Relaxed surfaces of RbK2TbV2O8 (P-3m1)

Miller indices refer to the conventional cell with roughly a = 6.0 Å, c = 7.7 Å. A slab's termination, or an adsorbate's site, needn't be the most stable one. Unless it was free, the lattice is the bulk crystal's, which may come from another functional.

A (0001) slab (8 K, 32 O, 4 Rb, 4 Tb and 8 V atoms), relaxed in r2SCAN+rVV10 with the first 26 atoms held:
56
Lattice="5.9222 0 0 0 10.2576 0 0 0 31.0415" pbc="T T F"
K 2.961 1.71 13.128
O 0 1.802 13.081
O 1.4 4.228 13.081
O 4.522 4.228 13.081
K 0 6.838 13.128
O 2.961 6.931 13.081
O 1.561 9.357 13.081
O 4.361 9.357 13.081
V 0 3.419 13.701
V 2.961 8.548 13.701
O 0 3.419 15.35
O 2.961 8.548 15.35
Rb 0 0 15.521
Rb 2.961 5.129 15.521
O 2.961 1.71 15.692
O 0 6.838 15.692
V 2.961 1.71 17.34
V 0 6.838 17.34
K 0 3.419 17.913
K 2.961 8.548 17.913
O 1.561 0.901 17.96
O 4.361 0.901 17.96
O 2.961 3.327 17.96
O 1.4 6.03 17.96
O 4.522 6.03 17.96
O 0 8.455 17.96
Rb 0 10.081 8.033
O 2.961 1.526 8.12
O 0 7.142 8.178
V 2.961 1.616 9.758
V 0 6.872 9.795
O 1.548 0.799 10.347
O 4.375 0.799 10.347
K 0 3.485 10.279
O 2.961 3.224 10.415
O 1.395 6.022 10.379
O 4.527 6.022 10.379
K 2.961 8.448 10.429
O 0 8.439 10.525
Tb 2.961 5.1 11.673
Tb 0 0.009 11.778
Tb 2.961 5.12 19.264
Tb 0 0.029 19.368
O 2.961 6.947 20.516
O 0 1.905 20.627
K 0 6.938 20.612
O 1.414 4.33 20.694
O 4.509 4.33 20.694
O 1.566 9.364 20.663
O 4.356 9.364 20.663
K 2.961 1.643 20.762
V 2.961 8.514 21.247
V 0 3.513 21.284
O 0 3.603 22.922
O 2.961 8.245 22.863
Rb 2.961 5.306 23.009

A (01-12) slab (8 K, 32 O, 4 Rb, 4 Tb and 8 V atoms), relaxed in r2SCAN+rVV10 with the first 26 atoms held:
56
Lattice="5.9222 0 0 0 12.7489 0 0 0 28.8231" pbc="T T F"
K 2.961 2.796 11.979
O 0 2.899 11.996
O 1.4 7.899 12.341
O 4.522 7.899 12.341
V 0 8.917 12.322
Rb 0 0 12.889
Tb 2.961 6.374 12.889
O 1.4 4.85 13.436
O 4.522 4.85 13.436
V 0 3.831 13.455
O 0 9.85 13.781
K 2.961 9.953 13.799
O 2.961 1.274 14.041
O 0 2.852 14.782
K 0 6.923 15.024
O 2.961 7.025 15.042
V 2.961 0.295 15.368
O 1.561 12.025 15.387
O 4.361 12.025 15.387
Rb 2.961 4.127 15.934
Tb 0 10.501 15.934
V 2.961 7.958 16.501
O 1.561 8.977 16.482
O 4.361 8.977 16.482
O 2.961 1.228 16.827
K 0 1.33 16.844
O 2.961 5.894 8.107
O 2.961 11.366 9.038
K 0 11.497 8.978
V 2.961 4.816 9.325
O 1.527 3.837 9.404
O 4.395 3.837 9.404
Tb 0 2.324 9.91
Rb 2.961 8.784 10.002
O 1.508 0.699 10.23
O 4.414 0.699 10.23
V 2.961 12.452 10.317
K 0 5.808 10.646
O 2.961 5.765 10.797
O 0 9.81 10.926
O 2.961 11.577 11.745
O 0 5.299 17.078
O 2.961 7.066 17.898
O 0 11.11 18.026
K 2.961 11.067 18.177
V 0 4.423 18.506
O 1.453 3.427 18.593
O 4.47 3.427 18.593
Rb 0 8.092 18.821
Tb 2.961 1.802 18.913
O 1.434 0.29 19.419
O 4.488 0.29 19.419
V 0 12.06 19.498
K 2.961 5.379 19.845
O 0 5.51 19.786
O 0 10.982 20.716

A (0001) slab (12 K, 48 O, 6 Rb, 6 Tb and 12 V atoms), relaxed in r2SCAN+rVV10 with the first 34 atoms held:
84
Lattice="5.9222 0 0 0 10.2576 0 0 0 38.6122" pbc="T T F"
O 0 3.419 15.35
O 2.961 8.548 15.35
Rb 0 0 15.521
Rb 2.961 5.129 15.521
O 2.961 1.71 15.692
O 0 6.838 15.692
V 2.961 1.71 17.34
V 0 6.838 17.34
K 0 3.419 17.913
K 2.961 8.548 17.913
O 1.561 0.901 17.96
O 4.361 0.901 17.96
O 2.961 3.327 17.96
O 1.4 6.03 17.96
O 4.522 6.03 17.96
O 0 8.455 17.96
Tb 0 0 19.306
Tb 2.961 5.129 19.306
K 2.961 1.71 20.699
O 0 1.802 20.652
O 1.4 4.228 20.652
O 4.522 4.228 20.652
K 0 6.838 20.699
O 2.961 6.931 20.652
O 1.561 9.357 20.652
O 4.361 9.357 20.652
V 0 3.419 21.272
V 2.961 8.548 21.272
O 0 3.419 22.921
O 2.961 8.548 22.921
Rb 0 0 23.091
Rb 2.961 5.129 23.091
O 2.961 1.71 23.262
O 0 6.838 23.262
Rb 0 10.13 8.034
O 2.961 1.562 8.132
O 0 7.263 8.198
V 2.961 1.614 9.772
V 0 6.897 9.797
O 1.548 0.783 10.342
O 4.374 0.783 10.342
K 0 3.498 10.29
O 1.394 6.014 10.327
O 4.528 6.014 10.327
K 2.961 8.461 10.414
O 2.961 3.211 10.459
O 0 8.415 10.627
Tb 2.961 5.132 11.649
Tb 0 0.038 11.8
O 0 1.894 13.028
O 2.961 7 12.984
K 2.961 1.77 13.143
O 1.4 4.304 13.086
O 4.522 4.304 13.086
K 0 6.868 13.123
O 1.569 9.433 13.134
O 4.354 9.433 13.134
V 0 3.491 13.699
V 2.961 8.583 13.705
V 2.961 1.638 24.913
V 0 6.803 24.907
O 1.561 0.825 25.526
O 4.362 0.825 25.526
K 0 3.359 25.469
O 1.392 5.953 25.478
O 4.53 5.953 25.478
K 2.961 8.519 25.489
O 2.961 3.235 25.584
O 0 8.386 25.628
Tb 2.961 5.091 26.812
Tb 0 10.255 26.964
O 2.961 6.971 27.985
O 0 1.918 28.153
K 0 6.926 28.198
K 2.961 1.631 28.323
O 1.413 4.346 28.27
O 4.509 4.346 28.27
O 1.567 9.372 28.285
O 4.355 9.372 28.285
V 0 3.514 28.84
V 2.961 8.489 28.815
O 2.961 8.123 30.414
O 0 3.567 30.48
Rb 2.961 5.256 30.578
